Relaxed structures: Si0.125Ge0.875/In0.5Al0.3125Ga0.1875P on Ge(110)

Each layer is strained to the substrate's lattice, and an alloy is one quasirandom cell.

Bulk In0.5Al0.3125Ga0.1875P, strained in its (110) plane (5 Al, 3 Ga, 8 In and 16 P atoms), relaxed in r2SCAN+rVV10:
32
Lattice="7.9903 0 0 0 11.3 0 0 0 8.0194" pbc="T T T"
Al 4.032 0.046 1.038
In 7.952 0.056 1.041
P 5.989 4.011 1
In 4.031 5.599 1.039
In 7.951 5.598 1.041
P 2.106 10.007 1.001
P 1.996 4.118 1.107
P 5.882 9.889 1.11
P 3.994 1.408 3.01
Al 2.028 2.783 3.038
Ga 5.958 2.772 3.037
P 7.884 7.177 3.01
In 2.034 8.534 3.043
Ga 5.959 8.528 3.041
P 7.989 1.52 3.12
P 4.106 7.061 3.121
P 2.106 4.235 4.895
P 5.99 10 4.901
Al 4.028 0.053 4.98
Al 7.952 0.06 4.977
P 5.884 4.122 5.012
Al 4.031 5.598 4.981
In 7.953 5.598 4.978
P 1.996 10.123 5.012
P 7.883 1.407 6.91
P 4 6.945 6.91
P 4.107 1.294 7.017
In 2.033 2.773 6.978
Ga 5.958 2.76 6.985
P 0.004 7.062 7.019
In 2.038 8.532 6.979
In 5.96 8.531 6.982

A superlattice of the two layers (10 Al, 6 Ga, 56 Ge, 16 In, 32 P and 8 Si atoms), relaxed in r2SCAN:
128
Lattice="7.9903 0 0 0 11.3 0 0 0 31.8987" pbc="T T T"
Ge 5.998 4.244 0.911
Ge 4.01 0.103 0.992
Si 7.977 0.146 0.996
Ge 1.992 4.32 1.016
Ge 4.012 5.69 0.976
Ge 7.973 5.7 1.005
Ge 6.032 10.032 1.038
Ge 1.96 10.061 1.028
Si 0.01 1.539 2.924
Ge 3.993 7.208 2.919
Ge 3.988 1.573 2.952
Ge 6.03 2.926 2.972
Ge 1.962 2.959 3.033
Ge 0.005 7.199 2.952
Ge 1.993 8.643 3.011
Ge 5.999 8.609 3.008
Ge 0.032 0.123 4.891
Ge 3.967 0.105 4.924
Ge 6.004 4.371 4.946
Ge 0.033 5.765 4.937
Ge 3.967 5.759 4.912
Si 1.991 4.366 4.976
Si 1.995 10.02 4.968
Ge 5.999 10.029 4.98
Ge 0.014 1.526 6.921
Ge 3.989 1.547 6.91
Ge 6.001 2.945 6.934
Ge 1.997 2.975 6.935
Ge 0.011 7.205 6.915
Ge 3.989 7.208 6.906
Ge 1.992 8.647 6.932
Ge 6.003 8.617 6.966
Ge 3.995 0.146 8.917
Si 0.007 0.169 8.916
Ge 1.997 4.368 8.948
Ge 6.001 4.364 8.935
Ge 0.008 5.787 8.901
Ge 3.995 5.781 8.896
Ge 1.968 10.062 8.937
Ge 6.029 10.058 8.955
Si 0.01 1.532 10.848
Ge 3.991 1.56 10.91
Ge 6.03 2.929 10.935
Ge 0.012 7.189 10.893
Ge 3.99 7.207 10.872
Ge 1.995 8.631 10.93
Ge 6.003 8.603 10.937
Ge 1.965 2.953 10.96
Ge 0.03 0.133 12.8
Ge 3.967 5.76 12.839
Ge 3.969 0.123 12.883
Si 1.999 4.369 12.925
Ge 5.996 4.377 12.931
Ge 0.033 5.772 12.879
Si 2 10.045 12.872
Ge 5.995 10.045 12.914
Ge 0.009 1.513 14.805
Ge 3.982 7.15 14.838
Ge 2.015 8.606 14.802
Ge 3.992 1.426 14.944
Ge 2.025 2.894 14.851
Ge 5.971 2.859 14.871
Ge 0.016 7.19 14.858
Ge 5.978 8.564 14.872
P 2.089 9.84 16.802
P 1.996 4.011 16.926
P 5.989 3.987 16.943
In 4.005 5.567 16.905
In 7.975 5.558 16.87
P 5.897 9.758 16.92
Al 4.01 11.219 16.921
In 7.967 11.266 16.883
P 3.988 1.26 18.899
Al 2.022 2.636 18.862
Ga 5.956 2.63 18.91
P 7.881 7.045 18.908
In 2.027 8.386 18.885
Ga 5.958 8.393 18.882
P 7.987 1.378 19.003
P 4.103 6.938 19.04
P 2.103 4.1 20.718
P 5.986 9.874 20.741
P 1.992 9.99 20.849
P 5.877 3.981 20.882
Al 4.027 5.46 20.873
In 7.947 5.454 20.859
Al 4.023 11.219 20.863
Al 7.951 11.229 20.859
P 7.88 1.267 22.798
In 2.026 2.64 22.81
Ga 5.955 2.622 22.849
P 3.995 6.805 22.8
In 2.033 8.396 22.821
In 5.958 8.394 22.82
P 4.1 1.163 22.888
P 0.001 6.924 22.895
P 5.988 3.882 24.873
In 7.95 5.469 24.944
P 2.104 9.866 24.87
Al 4.026 11.206 24.917
P 1.99 3.979 24.964
In 4.023 5.466 24.954
P 5.879 9.753 24.969
In 7.954 11.217 24.954
P 3.99 1.268 26.882
Al 2.025 2.642 26.89
Ga 5.955 2.628 26.888
P 7.883 7.053 26.915
In 2.034 8.405 26.922
Ga 5.959 8.405 26.904
P 7.988 1.382 27.045
P 4.108 6.936 27.035
P 2.106 4.108 28.723
P 5.89 3.98 28.843
P 5.99 9.87 28.759
In 7.953 5.45 28.868
Al 4.034 5.456 28.887
P 1.998 9.983 28.897
Al 4.026 11.218 28.851
Al 7.956 11.217 28.912
P 4.096 1.265 30.834
P 4.003 6.843 30.822
P 7.892 1.271 30.896
In 2.014 2.737 30.861
Ga 5.977 2.718 30.865
P 0 6.92 30.919
In 2.02 8.438 30.913
In 5.979 8.453 30.874
